Relaxed structures from a DFT study of an adatom of Se on free-standing monolayer GeSe (puckered)

They can include metastable forms and reference structures, such as a clean host or a free molecule. Learned potentials proposed many of the starting structures, and made any amorphous part.

A slab (Ge50Se51, charge +1, net moment 1 μB), relaxed in HSE06:
101
Lattice="18.9911 0 0 0 23.0254 0 0 0 19" pbc="T T F"
Ge 0.039 18.292 7.337
Ge 7.596 4.584 7.45
Ge 11.357 4.606 7.417
Ge 15.176 4.633 7.437
Ge 0.012 9.174 7.402
Ge 3.814 9.171 7.401
Ge 7.584 9.169 7.404
Ge 11.384 9.183 7.4
Ge 15.189 9.179 7.396
Ge 0.011 13.756 7.394
Ge 3.825 13.783 7.405
Ge 7.618 13.812 7.42
Ge 11.401 13.787 7.419
Ge 15.192 13.757 7.402
Ge 3.809 0.045 7.519
Ge 7.586 0.01 7.495
Ge 11.371 0.04 7.499
Ge 15.152 0.12 7.544
Se 13.275 2.887 7.533
Ge 0.005 4.631 7.458
Ge 3.809 4.591 7.468
Se 1.915 7.445 7.538
Se 5.694 7.421 7.54
Se 9.484 7.449 7.516
Se 17.094 7.446 7.523
Se 13.285 7.45 7.516
Se 1.923 12.047 7.512
Se 13.284 12.042 7.529
Se 17.094 12.033 7.513
Se 5.732 12.073 7.537
Se 9.503 12.07 7.547
Se 1.936 16.62 7.528
Se 17.088 16.631 7.544
Ge 3.809 18.417 7.46
Ge 15.22 18.393 7.482
Ge 7.615 18.476 7.501
Ge 11.428 18.496 7.522
Ge 0.037 0.066 7.572
Se 9.486 2.845 7.582
Se 1.89 2.862 7.589
Se 5.696 2.852 7.586
Se 17.087 2.907 7.595
Se 5.717 16.723 7.588
Se 13.321 16.731 7.637
Se 9.538 16.768 7.62
Se 5.678 21.312 7.63
Se 9.497 21.306 7.614
Se 13.322 21.362 7.632
Se 1.887 21.348 7.652
Se 17.111 21.38 7.692
Se 0.077 18.844 9.834
Se 0.002 5.201 9.909
Se 3.791 5.155 9.928
Se 7.599 5.17 9.904
Se 11.381 5.185 9.873
Se 15.177 5.191 9.895
Se 0.012 9.747 9.858
Se 7.6 9.742 9.864
Se 11.389 9.741 9.864
Se 15.191 9.741 9.857
Se 3.817 9.759 9.858
Se 0.015 14.304 9.863
Se 3.826 14.34 9.872
Se 15.202 14.309 9.874
Se 7.622 14.395 9.883
Se 11.407 14.361 9.888
Se 3.782 18.978 9.929
Ge 17.202 20.368 9.859
Se 3.797 0.626 9.979
Se 7.592 0.575 9.954
Se 11.391 0.595 9.954
Se 15.138 0.709 9.961
Se 18.949 0.677 10.013
Ge 13.23 2.412 10.008
Ge 1.911 6.922 10.008
Ge 5.703 6.894 10.006
Ge 9.488 6.917 9.984
Ge 13.269 6.924 9.983
Ge 17.081 6.931 9.991
Ge 1.914 11.48 9.975
Ge 5.715 11.483 9.995
Ge 9.496 11.47 10.004
Ge 13.291 11.467 9.989
Ge 17.095 11.468 9.977
Ge 1.919 16.027 9.992
Ge 17.108 16.015 10.01
Ge 5.71 16.1 10.035
Se 7.602 19.018 9.965
Se 15.228 19.001 10.007
Se 11.446 19.077 9.982
Ge 5.724 2.338 10.057
Ge 9.479 2.317 10.052
Ge 1.966 2.411 10.054
Ge 17.023 2.45 10.062
Ge 13.316 16.038 10.074
Ge 9.52 16.113 10.059
Ge 1.906 20.71 10.092
Ge 5.685 20.725 10.084
Ge 9.49 20.776 10.079
Ge 13.293 20.85 10.089
Se 17.593 21.725 11.663

A slab (Ge50Se51, charge +1, net moment 1 μB), relaxed in HSE06:
101
Lattice="18.9911 0 0 0 23.0254 0 0 0 19" pbc="T T F"
Ge 0.032 18.256 7.336
Ge 7.591 4.551 7.439
Ge 11.351 4.575 7.408
Ge 15.169 4.601 7.426
Ge 18.989 4.597 7.444
Ge 0.005 9.144 7.398
Ge 3.807 9.139 7.397
Ge 7.576 9.138 7.402
Ge 15.183 9.15 7.393
Ge 11.377 9.153 7.398
Ge 0.004 13.725 7.397
Ge 15.185 13.725 7.407
Ge 3.819 13.751 7.407
Ge 7.611 13.78 7.424
Ge 11.393 13.754 7.424
Ge 3.802 0.01 7.515
Ge 11.366 0.003 7.495
Ge 15.146 0.081 7.54
Se 13.268 2.855 7.523
Ge 3.803 4.557 7.455
Se 1.908 7.414 7.531
Se 5.686 7.389 7.532
Se 9.477 7.419 7.509
Se 13.278 7.42 7.509
Se 17.087 7.417 7.515
Se 1.917 12.016 7.514
Se 5.725 12.041 7.539
Se 13.277 12.01 7.533
Se 17.087 12.002 7.515
Se 1.93 16.585 7.529
Se 17.079 16.596 7.548
Ge 3.803 18.385 7.464
Ge 7.608 18.442 7.506
Ge 15.211 18.357 7.488
Ge 11.42 18.461 7.528
Ge 7.581 22.999 7.491
Ge 0.028 0.033 7.576
Se 1.884 2.828 7.567
Se 5.69 2.818 7.572
Se 9.48 2.812 7.572
Se 17.081 2.873 7.583
Se 9.495 12.036 7.55
Se 5.711 16.69 7.592
Se 9.53 16.734 7.627
Se 13.312 16.696 7.643
Se 5.671 21.277 7.63
Se 9.491 21.27 7.616
Se 13.316 21.325 7.636
Se 1.878 21.315 7.654
Se 17.104 21.342 7.697
Se 0.07 18.807 9.832
Se 7.585 0.546 9.948
Se 11.386 0.566 9.948
Se 3.783 5.117 9.916
Se 7.592 5.136 9.894
Se 11.374 5.152 9.863
Se 15.171 5.158 9.884
Se 18.987 5.166 9.895
Se 0.005 9.712 9.856
Se 3.81 9.723 9.854
Se 7.592 9.705 9.863
Se 11.382 9.705 9.864
Se 15.185 9.706 9.856
Se 0.008 14.271 9.866
Se 3.82 14.307 9.875
Se 11.399 14.325 9.894
Se 15.195 14.275 9.879
Se 7.614 14.36 9.887
Se 3.776 18.945 9.933
Ge 17.194 20.329 9.863
Se 3.789 0.6 9.972
Se 18.941 0.647 10.016
Se 15.132 0.68 9.954
Ge 5.718 2.311 10.044
Ge 9.473 2.287 10.042
Ge 1.957 2.383 10.033
Ge 13.225 2.382 9.999
Ge 1.904 6.886 9.999
Ge 5.694 6.858 9.997
Ge 9.481 6.884 9.976
Ge 13.263 6.891 9.975
Ge 17.076 6.896 9.982
Ge 1.907 11.445 9.975
Ge 5.707 11.447 9.996
Ge 9.488 11.433 10.006
Ge 13.284 11.43 9.992
Ge 17.089 11.433 9.978
Ge 1.913 15.994 9.994
Ge 17.102 15.982 10.014
Ge 5.703 16.066 10.04
Se 7.595 18.987 9.969
Se 11.439 19.044 9.988
Se 15.22 18.964 10.014
Ge 17.016 2.422 10.051
Ge 13.308 16.003 10.08
Ge 9.513 16.078 10.065
Ge 1.898 20.675 10.094
Ge 5.678 20.694 10.084
Ge 9.484 20.744 10.082
Ge 13.288 20.816 10.094
Se 17.588 21.683 11.664

A slab (Ge50Se51), relaxed in HSE06:
101
Lattice="18.9911 0 0 0 23.0254 0 0 0 19" pbc="T T F"
Ge 15.287 4.464 7.13
Ge 18.903 4.463 7.133
Ge 0.001 9.13 7.14
Ge 3.788 9.133 7.145
Ge 7.597 9.104 7.124
Ge 11.408 9.13 7.141
Ge 15.196 9.127 7.138
Ge 3.758 4.484 7.21
Ge 7.6 4.529 7.22
Ge 11.44 4.481 7.206
Ge 0.001 13.764 7.183
Ge 3.802 13.781 7.176
Ge 7.596 13.809 7.18
Ge 11.388 13.778 7.174
Ge 15.19 13.763 7.182
Se 17.094 2.796 7.292
Se 1.902 7.419 7.294
Se 5.687 7.389 7.264
Se 9.507 7.389 7.26
Se 13.295 7.415 7.291
Se 17.095 7.407 7.256
Se 1.907 12.048 7.274
Se 13.284 12.046 7.271
Se 17.092 12.043 7.278
Se 5.705 12.07 7.282
Se 9.484 12.067 7.28
Ge 15.189 18.381 7.29
Ge 18.987 18.382 7.29
Ge 3.788 18.462 7.299
Ge 7.596 18.455 7.3
Ge 11.404 18.457 7.302
Ge 7.597 23 7.335
Ge 3.806 0.015 7.368
Ge 11.388 0.014 7.363
Ge 15.199 0.094 7.443
Ge 18.983 0.101 7.446
Se 1.866 2.736 7.379
Se 13.334 2.734 7.375
Se 5.699 2.795 7.375
Se 9.499 2.793 7.373
Se 1.886 16.697 7.388
Se 5.683 16.724 7.36
Se 9.506 16.721 7.362
Se 13.302 16.69 7.391
Se 17.09 16.658 7.376
Se 1.884 21.326 7.475
Se 5.692 21.276 7.465
Se 9.501 21.275 7.464
Se 13.307 21.32 7.476
Se 17.095 21.348 7.703
Se 3.782 5.123 9.646
Se 11.416 5.121 9.641
Se 15.213 5.117 9.614
Se 18.976 5.118 9.615
Se 0.002 9.725 9.6
Se 3.809 9.731 9.598
Se 7.596 9.707 9.574
Se 11.384 9.727 9.594
Se 15.191 9.722 9.598
Se 3.805 14.331 9.643
Se 11.383 14.322 9.642
Se 7.594 14.372 9.64
Se 7.599 5.151 9.659
Ge 17.094 6.836 9.73
Ge 5.678 6.862 9.728
Ge 9.522 6.862 9.724
Ge 1.9 11.446 9.727
Ge 5.708 11.445 9.729
Ge 9.486 11.442 9.727
Ge 13.292 11.442 9.724
Ge 17.091 11.439 9.732
Se 0.003 14.295 9.656
Se 15.187 14.292 9.655
Se 3.8 0.614 9.816
Se 7.598 0.56 9.781
Se 11.396 0.611 9.812
Ge 1.849 6.838 9.761
Ge 13.348 6.837 9.758
Ge 1.903 16.015 9.823
Ge 13.284 16.009 9.827
Ge 17.089 15.998 9.821
Ge 5.691 16.09 9.797
Ge 9.499 16.085 9.799
Se 0.04 18.891 9.813
Se 7.596 18.948 9.772
Se 15.151 18.886 9.813
Se 3.781 18.974 9.759
Se 11.41 18.972 9.761
Ge 17.09 20.312 9.849
Se 0.188 0.48 9.881
Se 15.005 0.48 9.876
Ge 5.718 2.313 9.853
Ge 9.482 2.312 9.852
Ge 1.897 2.4 9.864
Ge 13.298 2.401 9.861
Ge 5.702 20.69 9.909
Ge 9.491 20.69 9.908
Ge 1.928 20.773 9.927
Ge 13.266 20.769 9.928
Ge 17.09 0.843 11.281
Se 17.088 21.439 11.876

A slab (Ge50Se51, charge -1, net moment 1 μB), relaxed in HSE06:
101
Lattice="18.9911 0 0 0 23.0254 0 0 0 19" pbc="T T F"
Ge 15.282 4.441 7.023
Ge 18.904 4.441 7.024
Ge 3.739 4.489 7.139
Ge 7.597 4.531 7.146
Ge 11.454 4.489 7.137
Ge 15.197 9.157 7.145
Ge 18.988 9.157 7.145
Se 17.093 21.282 7.115
Ge 15.233 23.003 7.075
Ge 18.95 23.006 7.075
Se 13.324 2.741 7.249
Se 17.093 2.772 7.159
Se 17.093 7.438 7.232
Ge 7.596 9.131 7.162
Ge 3.785 9.153 7.164
Ge 11.408 9.153 7.163
Ge -0.001 13.794 7.196
Ge 3.796 13.795 7.196
Ge 7.596 13.806 7.203
Ge 11.397 13.794 7.196
Ge 15.194 13.794 7.197
Ge 3.796 18.406 7.203
Ge 7.596 18.364 7.189
Ge 11.397 18.405 7.205
Ge 3.785 22.953 7.173
Ge 7.596 22.959 7.177
Ge 11.408 22.952 7.171
Se 1.87 2.741 7.253
Se 5.69 2.804 7.254
Se 9.503 2.803 7.253
Se 1.896 7.44 7.275
Se 5.687 7.413 7.276
Se 9.506 7.413 7.275
Se 13.298 7.439 7.274
Se 1.896 12.064 7.295
Se 5.697 12.069 7.3
Se 9.496 12.069 7.299
Se 13.297 12.063 7.295
Se 17.092 12.066 7.296
Se 5.691 16.639 7.29
Se 9.501 16.639 7.291
Se 1.878 16.689 7.327
Se 13.314 16.688 7.329
Se 17.092 16.694 7.343
Ge 15.199 18.437 7.269
Ge 18.984 18.438 7.266
Se 1.895 21.224 7.277
Se 5.703 21.229 7.302
Se 9.489 21.229 7.301
Se 13.298 21.222 7.275
Se 15.219 5.069 9.519
Se 18.966 5.07 9.52
Se 0.087 0.312 9.561
Se 15.104 0.311 9.561
Se 3.787 0.532 9.621
Se 7.596 0.532 9.619
Se 11.405 0.532 9.618
Se 3.766 5.081 9.588
Se 7.597 5.102 9.599
Se 11.428 5.081 9.586
Se 3.797 9.736 9.616
Se 7.596 9.725 9.609
Se 11.396 9.735 9.615
Se 15.198 9.733 9.606
Se 18.987 9.733 9.607
Se 3.792 14.36 9.648
Se 11.4 14.359 9.648
Se 7.596 18.923 9.642
Se 3.799 18.953 9.644
Se 11.393 18.954 9.645
Ge 1.804 2.21 9.711
Ge 13.389 2.21 9.708
Ge 5.685 2.255 9.711
Ge 9.508 2.255 9.71
Ge 1.831 6.788 9.722
Ge 5.666 6.808 9.72
Ge 9.528 6.807 9.718
Ge 13.363 6.788 9.72
Ge 17.093 6.783 9.685
Ge 1.891 11.457 9.741
Ge 5.697 11.457 9.743
Ge 9.497 11.457 9.742
Ge 13.302 11.456 9.741
Ge 17.092 11.456 9.743
Se 0 14.355 9.653
Se 7.596 14.366 9.653
Se 15.192 14.354 9.654
Ge 5.693 16.1 9.745
Ge 9.5 16.099 9.745
Se 0.018 18.962 9.746
Se 15.176 18.963 9.748
Ge 17.093 20.596 9.726
Ge 1.897 16.089 9.773
Ge 13.295 16.088 9.775
Ge 17.091 16.081 9.783
Ge 5.7 20.662 9.754
Ge 9.492 20.662 9.753
Ge 1.9 20.766 9.767
Ge 13.293 20.767 9.766
Ge 17.091 0.841 11.105
Se 17.093 21.574 11.977

A slab (Ge50Se51, charge -1, net moment 1 μB), relaxed in HSE06:
101
Lattice="18.9911 0 0 0 23.0254 0 0 0 19" pbc="T T F"
Ge 7.596 4.506 7.15
Ge 3.784 9.165 7.081
Ge 7.597 9.173 7.072
Ge 11.41 9.164 7.08
Ge 15.199 9.172 7.103
Ge 18.988 9.172 7.104
Ge 3.791 13.79 7.126
Ge 7.597 13.799 7.116
Ge 11.404 13.79 7.124
Ge 15.198 13.786 7.14
Ge 18.988 13.787 7.144
Ge 3.799 4.544 7.152
Ge 11.394 4.544 7.15
Ge 15.216 4.577 7.19
Ge 18.971 4.579 7.189
Se 1.898 7.419 7.206
Se 5.701 7.44 7.181
Se 9.492 7.44 7.181
Se 13.297 7.421 7.205
Se 17.093 7.417 7.219
Se 1.908 12.038 7.2
Se 13.287 12.038 7.198
Se 17.093 12.034 7.206
Se 5.703 12.063 7.189
Se 9.491 12.065 7.188
Ge 15.21 18.363 7.23
Ge 18.98 18.365 7.238
Se 1.893 2.825 7.305
Se 5.692 2.788 7.32
Se 9.501 2.789 7.32
Se 13.3 2.827 7.307
Se 17.094 16.594 7.291
Se 1.903 16.651 7.314
Se 5.69 16.723 7.326
Se 9.502 16.724 7.324
Se 13.292 16.652 7.308
Ge 3.767 18.44 7.283
Ge 11.425 18.439 7.28
Ge 7.595 18.458 7.271
Ge 3.746 22.99 7.308
Ge 7.597 22.971 7.281
Ge 11.448 22.99 7.313
Ge 15.208 0.01 7.43
Ge 18.973 0.007 7.428
Se 17.093 2.819 7.365
Se 5.674 21.258 7.402
Se 9.52 21.258 7.403
Se 1.855 21.255 7.488
Se 13.338 21.255 7.491
Se 17.088 21.27 7.751
Se 3.817 9.729 9.534
Se 7.598 9.728 9.526
Se 11.378 9.729 9.533
Se 7.597 5.15 9.58
Se 0.011 5.193 9.626
Se 3.821 5.178 9.584
Se 11.372 5.178 9.583
Se 15.184 5.194 9.626
Ge 5.725 6.921 9.643
Ge 9.468 6.921 9.644
Se 0.013 9.748 9.551
Se 15.182 9.748 9.551
Ge 5.714 11.487 9.639
Ge 9.482 11.487 9.638
Se 0.014 14.286 9.609
Se 3.827 14.294 9.592
Se 7.598 14.307 9.584
Se 11.369 14.295 9.59
Se 15.179 14.285 9.606
Se 7.598 0.521 9.726
Se 3.792 0.562 9.744
Se 11.403 0.562 9.747
Ge 1.935 6.919 9.673
Ge 13.26 6.919 9.671
Ge 17.093 6.921 9.689
Ge 1.935 11.475 9.652
Ge 13.259 11.475 9.65
Ge 17.092 11.467 9.659
Ge 13.263 16.013 9.745
Ge 17.091 16 9.744
Ge 9.474 16.069 9.749
Se 0.044 18.787 9.738
Se 15.15 18.778 9.733
Se 7.596 18.938 9.74
Se 0.042 0.682 9.815
Se 15.148 0.685 9.817
Ge 5.712 2.286 9.79
Ge 9.483 2.287 9.789
Ge 1.943 2.38 9.785
Ge 13.248 2.383 9.787
Ge 1.933 16.011 9.752
Ge 5.721 16.068 9.751
Se 3.786 18.928 9.754
Se 11.406 18.924 9.753
Ge 5.692 20.693 9.85
Ge 17.092 2.383 9.85
Ge 1.888 20.657 9.934
Ge 9.501 20.692 9.851
Ge 13.306 20.651 9.934
Ge 17.089 20.258 9.973
Se 17.082 21.269 11.928

A slab (Ge50Se51, charge -2), relaxed in HSE06:
101
Lattice="18.9911 0 0 0 23.0254 0 0 0 19" pbc="T T F"
Se 17.092 21.232 6.767
Ge 15.278 4.424 7.034
Ge 18.906 4.424 7.034
Ge 15.272 22.92 6.995
Ge 18.913 22.921 6.996
Se 17.092 2.762 7.144
Ge 3.71 4.48 7.175
Ge 7.597 4.542 7.174
Ge 11.483 4.481 7.176
Ge 3.774 9.181 7.2
Ge 7.597 9.158 7.201
Ge 11.418 9.181 7.201
Ge 15.202 9.188 7.182
Ge 18.982 9.188 7.182
Ge 3.788 13.831 7.225
Ge 7.596 13.813 7.222
Ge 11.405 13.832 7.225
Ge 15.199 13.865 7.245
Ge 18.985 13.865 7.245
Ge 7.597 18.328 7.181
Ge 3.801 18.396 7.216
Ge 11.392 18.396 7.215
Ge 3.766 22.919 7.177
Ge 11.428 22.919 7.177
Ge 7.597 22.959 7.191
Se 1.858 2.727 7.282
Se 13.335 2.728 7.282
Se 5.684 2.821 7.275
Se 9.509 2.821 7.276
Se 5.679 7.442 7.312
Se 9.514 7.442 7.312
Se 1.885 7.466 7.308
Se 13.308 7.466 7.308
Se 17.092 7.467 7.268
Se 1.877 12.111 7.324
Se 5.685 12.079 7.305
Se 9.508 12.08 7.305
Se 13.316 12.111 7.324
Se 17.092 12.126 7.335
Se 5.702 16.607 7.285
Se 9.491 16.606 7.285
Se 1.879 16.719 7.332
Se 13.314 16.719 7.332
Se 1.908 21.175 7.274
Se 5.713 21.229 7.307
Se 9.481 21.23 7.307
Se 13.286 21.175 7.275
Se 17.092 16.779 7.383
Ge 15.214 18.549 7.361
Ge 18.97 18.549 7.361
Se 0.011 0.213 9.533
Se 15.185 0.216 9.532
Se 15.225 5.068 9.531
Se 18.959 5.068 9.531
Se 3.783 0.509 9.622
Se 7.597 0.544 9.631
Se 11.411 0.509 9.623
Se 3.756 5.093 9.619
Se 7.596 5.119 9.624
Se 11.437 5.093 9.619
Se 3.785 9.772 9.644
Se 7.597 9.76 9.639
Se 11.409 9.772 9.644
Se 15.204 9.775 9.637
Se 18.98 9.775 9.637
Se 7.597 18.902 9.632
Ge 1.733 2.099 9.726
Ge 13.46 2.1 9.726
Ge 5.666 2.246 9.725
Ge 9.528 2.246 9.725
Ge 1.815 6.79 9.746
Ge 5.657 6.818 9.748
Ge 9.536 6.818 9.749
Ge 13.379 6.79 9.746
Ge 17.092 6.78 9.713
Ge 5.69 11.496 9.747
Ge 9.503 11.496 9.747
Se 7.597 14.347 9.671
Se 3.789 14.381 9.669
Se 11.404 14.381 9.669
Se 15.196 14.431 9.691
Se 18.989 14.431 9.691
Ge 5.699 16.098 9.742
Ge 9.495 16.098 9.742
Se 3.83 18.93 9.654
Se 11.364 18.93 9.653
Ge 1.883 11.501 9.763
Ge 13.31 11.501 9.764
Ge 17.092 11.506 9.772
Ge 1.904 16.164 9.776
Ge 13.289 16.164 9.775
Ge 17.092 16.179 9.81
Se 0.031 18.99 9.825
Se 15.162 18.99 9.825
Ge 5.706 20.637 9.755
Ge 9.487 20.637 9.755
Ge 1.887 20.745 9.783
Ge 13.307 20.745 9.783
Ge 17.092 20.837 9.845
Ge 17.093 0.835 11.216
Se 17.092 21.683 12.233

A slab (Ge50Se51, charge +2), relaxed in rev-vdW-DF2:
101
Lattice="19.7983 0 0 0 21.4263 0 0 0 19" pbc="T T F"
Ge 0.068 17.061 7.425
Se 9.897 2.585 7.547
Se 13.841 2.612 7.49
Se 5.911 6.793 7.55
Se 9.88 6.874 7.497
Se 13.838 6.894 7.497
Se 17.81 6.88 7.526
Se 2.005 11.119 7.51
Se 5.979 11.142 7.537
Se 17.816 11.124 7.511
Se 13.824 11.153 7.514
Ge 0.018 12.856 7.53
Se 2.03 15.369 7.465
Se 17.803 15.404 7.51
Se 9.892 19.732 7.542
Ge 0.035 0.039 7.567
Ge 7.917 0.073 7.595
Ge 11.844 0.092 7.588
Ge 15.737 0.219 7.612
Se 5.944 2.604 7.571
Se 17.787 2.682 7.555
Ge 7.935 4.363 7.607
Ge 11.844 4.372 7.55
Ge 15.797 4.423 7.551
Ge 19.786 4.41 7.65
Se 1.988 6.856 7.569
Ge 0.005 8.626 7.579
Ge 3.951 8.603 7.583
Ge 7.9 8.592 7.577
Ge 11.871 8.647 7.567
Ge 15.83 8.645 7.553
Se 9.884 11.139 7.552
Ge 3.997 12.871 7.553
Ge 7.925 12.915 7.573
Ge 11.854 12.902 7.578
Ge 15.838 12.882 7.562
Se 5.944 15.457 7.554
Se 9.921 15.5 7.577
Se 13.881 15.47 7.616
Ge 3.994 17.191 7.56
Ge 7.93 17.235 7.602
Ge 15.83 17.168 7.631
Ge 11.877 17.257 7.618
Se 1.984 19.776 7.576
Se 5.917 19.768 7.58
Se 13.875 19.793 7.562
Ge 3.99 0.142 7.654
Se 1.942 2.581 7.719
Ge 3.969 4.346 7.668
Se 17.844 19.813 7.67
Ge 17.966 18.88 9.881
Ge 13.796 2.301 10.03
Ge 9.916 6.528 10.029
Ge 13.814 6.538 10.021
Ge 1.994 10.76 10.042
Ge 13.848 10.776 10.041
Ge 17.813 10.757 10.04
Ge 2.026 14.958 9.994
Ge 17.841 14.976 10.041
Se 0.111 17.407 9.996
Se 7.944 0.445 10.126
Se 11.877 0.442 10.122
Se 15.761 0.59 10.096
Se 19.709 0.606 10.112
Ge 6.031 2.244 10.1
Ge 9.9 2.212 10.071
Ge 17.631 2.426 10.06
Se 7.94 4.752 10.134
Se 11.865 4.765 10.069
Se 15.8 4.774 10.088
Ge 1.939 6.535 10.1
Ge 6.001 6.501 10.064
Ge 17.784 6.563 10.059
Se 0.005 8.999 10.104
Se 3.976 9.013 10.1
Se 7.906 8.965 10.107
Se 11.864 9.01 10.1
Se 15.818 9.024 10.079
Ge 9.885 10.741 10.072
Ge 5.945 10.753 10.063
Se 0.021 13.245 10.058
Se 3.994 13.255 10.084
Se 7.937 13.32 10.1
Se 11.872 13.294 10.112
Se 15.838 13.253 10.096
Ge 13.853 14.995 10.124
Ge 5.964 15.052 10.075
Ge 9.896 15.079 10.094
Se 3.944 17.601 10.095
Se 7.914 17.6 10.129
Se 11.912 17.668 10.137
Ge 2.037 19.36 10.083
Ge 5.958 19.353 10.096
Ge 9.889 19.381 10.072
Ge 13.782 19.507 10.079
Se 4.011 0.519 10.196
Ge 2.272 2.448 10.224
Se 3.938 4.701 10.211
Se 19.759 4.807 10.159
Se 15.907 17.628 10.242
Se 18.618 20.461 11.575

A slab (Ge50Se51, charge +1, net moment 1 μB), relaxed in rev-vdW-DF2:
101
Lattice="19.7983 0 0 0 21.4263 0 0 0 19" pbc="T T F"
Se 1.965 2.564 7.132
Se 13.873 2.565 7.131
Se 17.818 2.574 7.11
Ge 7.919 0.058 7.224
Se 5.937 2.584 7.155
Se 9.902 2.584 7.154
Ge 3.953 4.345 7.223
Ge 7.919 4.348 7.232
Ge 11.886 4.346 7.223
Ge 15.952 4.27 7.207
Ge 19.685 4.27 7.207
Se 17.818 6.83 7.183
Se 1.97 6.855 7.208
Se 5.932 6.857 7.161
Se 9.907 6.857 7.161
Se 13.868 6.855 7.208
Ge 7.919 8.608 7.244
Se 1.985 11.142 7.211
Se 13.853 11.142 7.211
Se 17.818 11.139 7.226
Se 5.947 11.152 7.203
Se 9.891 11.152 7.203
Se 1.967 15.441 7.236
Se 13.872 15.44 7.236
Se 17.818 15.419 7.236
Se 5.926 15.464 7.197
Se 9.913 15.464 7.197
Se 5.931 19.73 7.172
Se 9.908 19.73 7.172
Ge 3.938 0.077 7.257
Ge 11.901 0.077 7.256
Ge 15.863 0.196 7.281
Ge 19.774 0.197 7.283
Ge 3.929 8.614 7.262
Ge 11.909 8.614 7.262
Ge 15.842 8.597 7.274
Ge 19.795 8.597 7.275
Ge -0.001 12.891 7.286
Ge 3.974 12.896 7.263
Ge 7.919 12.932 7.26
Ge 11.865 12.896 7.263
Ge 15.84 12.891 7.286
Ge 0.02 17.165 7.289
Ge 3.958 17.243 7.271
Ge 7.919 17.223 7.25
Ge 11.881 17.243 7.271
Ge 15.819 17.165 7.288
Se 1.95 19.762 7.256
Se 13.889 19.761 7.256
Se 17.819 19.827 7.602
Se 7.919 0.449 9.748
Ge 5.95 2.226 9.675
Ge 9.889 2.226 9.674
Ge 1.998 2.342 9.66
Ge 13.841 2.342 9.659
Se 3.961 4.72 9.745
Se 11.878 4.72 9.745
Ge 1.917 6.446 9.739
Ge 13.922 6.446 9.738
Ge 17.818 6.421 9.713
Ge 5.93 6.486 9.685
Ge 9.908 6.486 9.686
Ge 1.982 10.741 9.738
Ge 5.942 10.743 9.728
Ge 9.896 10.743 9.728
Ge 13.857 10.741 9.738
Ge 2.012 14.992 9.748
Ge 13.827 14.992 9.748
Ge 5.95 15.081 9.714
Ge 9.888 15.081 9.714
Ge 5.942 19.374 9.689
Ge 9.897 19.374 9.688
Se 0.178 0.462 9.76
Se 3.961 0.484 9.78
Se 11.878 0.484 9.779
Se 15.661 0.462 9.758
Se 7.919 4.732 9.754
Se 15.855 4.68 9.753
Se 19.781 4.679 9.753
Se 0.005 8.984 9.796
Se 3.973 8.996 9.78
Se 7.919 8.978 9.76
Se 11.866 8.996 9.78
Se 15.834 8.984 9.796
Ge 17.818 10.73 9.751
Se 0.013 13.257 9.812
Se 3.981 13.278 9.786
Se 7.919 13.319 9.773
Se 11.857 13.278 9.786
Se 15.826 13.257 9.812
Ge 17.818 14.991 9.756
Se 3.964 17.613 9.785
Se 7.919 17.6 9.776
Se 11.875 17.613 9.785
Ge 2.017 19.444 9.776
Ge 13.822 19.444 9.775
Se 0.036 17.501 9.873
Se 15.803 17.5 9.873
Ge 17.818 18.91 9.85
Ge 17.818 1.054 11.075
Se 17.818 20.091 11.89

A slab (Ge50Se51), relaxed in rev-vdW-DF2:
101
Lattice="19.7983 0 0 0 21.4263 0 0 0 19" pbc="T T F"
Se 1.992 2.576 7.125
Se 13.848 2.574 7.126
Se 1.987 6.849 7.081
Se 5.953 6.85 7.069
Se 9.887 6.849 7.069
Se 13.852 6.849 7.082
Se 17.818 6.848 7.089
Ge 0.004 8.603 7.131
Ge 3.97 8.599 7.123
Ge 7.92 8.613 7.118
Ge 11.869 8.599 7.124
Ge 15.834 8.603 7.131
Se 2 11.136 7.072
Se 13.839 11.136 7.073
Se 17.818 11.134 7.075
Se 5.952 11.157 7.076
Se 9.887 11.157 7.076
Ge 0.008 12.881 7.149
Ge 3.974 12.902 7.148
Ge 11.864 12.902 7.149
Ge 15.83 12.881 7.149
Se 1.982 15.422 7.13
Se 13.857 15.423 7.132
Se 17.818 15.388 7.116
Ge 7.919 0.033 7.231
Se 5.939 2.535 7.151
Se 9.9 2.534 7.151
Se 17.819 2.577 7.191
Ge 0.002 4.325 7.185
Ge 3.978 4.32 7.156
Ge 7.92 4.29 7.171
Ge 11.862 4.319 7.157
Ge 15.837 4.324 7.185
Ge 7.919 12.922 7.155
Se 5.927 15.47 7.155
Se 9.911 15.47 7.156
Ge 0.003 17.146 7.18
Ge 15.835 17.147 7.183
Ge 3.951 17.219 7.242
Ge 7.919 17.228 7.236
Ge 11.888 17.219 7.242
Se 5.927 19.706 7.179
Se 9.911 19.706 7.179
Ge 3.939 0.041 7.252
Ge 11.9 0.041 7.253
Ge 0.005 0.08 7.328
Ge 15.834 0.079 7.328
Se 1.947 19.72 7.251
Se 13.892 19.719 7.251
Se 17.819 19.758 7.621
Ge 1.999 6.494 9.606
Ge 5.953 6.489 9.594
Ge 9.886 6.488 9.594
Ge 13.84 6.493 9.607
Ge 17.819 6.491 9.613
Se 0.008 8.992 9.648
Se 3.975 8.994 9.643
Se 7.919 8.999 9.637
Se 11.864 8.994 9.643
Se 15.831 8.992 9.648
Ge 1.99 10.745 9.589
Ge 5.945 10.749 9.593
Ge 9.894 10.749 9.593
Ge 13.848 10.745 9.59
Ge 17.818 10.74 9.593
Ge 2 14.972 9.64
Ge 13.839 14.972 9.641
Ge 17.819 14.963 9.636
Se 7.919 0.42 9.746
Ge 5.937 2.179 9.676
Ge 9.902 2.178 9.677
Ge 17.819 2.242 9.722
Ge 1.997 2.266 9.662
Ge 13.843 2.264 9.663
Se 0.011 4.743 9.696
Se 3.982 4.749 9.665
Se 7.92 4.721 9.676
Se 11.857 4.748 9.665
Se 15.828 4.742 9.697
Se 0.015 13.224 9.674
Se 3.981 13.25 9.675
Se 11.858 13.25 9.676
Se 15.824 13.224 9.675
Se 7.919 13.285 9.68
Ge 5.945 15.039 9.661
Ge 9.893 15.039 9.661
Se 0.031 17.409 9.738
Se 15.808 17.41 9.742
Ge 5.925 19.335 9.698
Ge 9.912 19.335 9.699
Se 3.954 0.433 9.76
Se 11.885 0.432 9.761
Se 0.071 0.549 9.786
Se 15.769 0.546 9.787
Se 3.93 17.58 9.766
Se 7.919 17.577 9.755
Se 11.908 17.58 9.766
Ge 1.951 19.335 9.765
Ge 13.886 19.336 9.765
Ge 17.818 18.877 9.94
Se 17.828 19.866 11.931
